Relaxed structures: P-3m1 HfTe2(0001) on Fm-3m Co2FeAl(111)

1 cell of HfTe2(0001) on 1 of Co2FeAl(111), with [2-1-10] along [10-1]; the film is strained by +0.7% and +0.7% in the plane and −0.5% along its normal. The learned potential PET-MAD placed the film on the substrate, for up to three pairs of terminations. DFT then relaxed up to 6 Å on each side of the interface, with the rest of the substrate held and the rest of the film rigid, and the same atoms of each slab alone.

The interface (4 Al, 8 Co, 4 Fe, 2 Hf and 4 Te atoms), relaxed in r2SCAN+rVV10:
22
Lattice="3.9907 0 0 -1.9953 3.456 0 0 0 38.4" pbc="T T F"
Co 0 0 7.34
Al 1.995 1.152 8.155
Co 0 2.304 8.969
Fe 0 0 9.784
Co 1.995 1.152 10.598
Al 0 2.304 11.413
Co 0 0 12.228
Fe 1.995 1.152 13.042
Co 0 2.304 13.857
Al 3.99 0.001 14.674
Co 1.993 1.153 15.491
Fe -0.002 2.305 16.294
Co 0 0 17.158
Al 1.993 1.153 17.918
Co -0.004 2.306 18.733
Fe 3.979 0.007 19.569
Te 1.972 1.165 21.141
Hf 3.967 0.014 22.975
Te -0.024 2.318 24.677
Te 1.962 1.171 27.918
Hf 3.965 0.015 29.652
Te -0.03 2.322 31.394

The strained slab of P-3m1 HfTe2(0001) alone (2 Hf and 4 Te atoms), relaxed in r2SCAN+rVV10:
6
Lattice="3.9907 0 0 -1.9953 3.456 0 0 0 24" pbc="T T F"
Te 2 1.146 6.871
Hf 1.998 3.445 8.612
Te 0.002 2.302 10.347
Te 1.998 1.156 13.653
Hf -1.985 3.456 15.387
Te 0.005 2.307 17.129

The interface (4 Al, 8 Co, 4 Fe, 2 Hf and 4 Te atoms), relaxed in r2SCAN+rVV10:
22
Lattice="3.9907 0 0 -1.9953 3.456 0 0 0 38.4" pbc="T T F"
Al 1.995 1.152 7.129
Co 0 2.304 7.944
Fe 0 0 8.759
Co 1.995 1.152 9.573
Al 0 2.304 10.388
Co 0 0 11.202
Fe 1.995 1.152 12.017
Co 0 2.304 12.832
Al 0 0 13.646
Co 1.995 1.155 14.471
Fe 0 2.309 15.277
Co 0 0.007 16.086
Al 1.996 1.16 16.933
Co 0 2.315 17.785
Fe 0 0.01 18.412
Co 1.995 1.174 19.438
Te -0.005 0.025 20.954
Hf 1.99 1.179 22.727
Te -0.008 2.334 24.434
Te -0.009 0.033 27.67
Hf 1.986 1.176 29.405
Te -0.008 2.334 31.147

The interface (4 Al, 8 Co, 4 Fe, 2 Hf and 4 Te atoms), relaxed in r2SCAN+rVV10:
22
Lattice="3.9907 0 0 -1.9953 3.456 0 0 0 38.4" pbc="T T F"
Co 1.995 1.152 6.614
Fe 0 2.304 7.428
Co 0 0 8.243
Al 1.995 1.152 9.057
Co 0 2.304 9.872
Fe 0 0 10.687
Co 1.995 1.152 11.501
Al 0 2.304 12.316
Co 0 0 13.13
Fe 1.996 1.152 13.957
Co 0 2.304 14.766
Al 0.001 0 15.549
Co 1.997 1.151 16.374
Fe 0.001 2.304 17.287
Co 0.002 0 17.914
Al 1.999 1.151 18.786
Te 2.005 1.151 21.561
Hf 0.01 2.302 23.316
Te -1.982 3.453 25.026
Te 2.019 1.145 28.274
Hf 0.024 2.288 30.009
Te -1.971 3.447 31.751
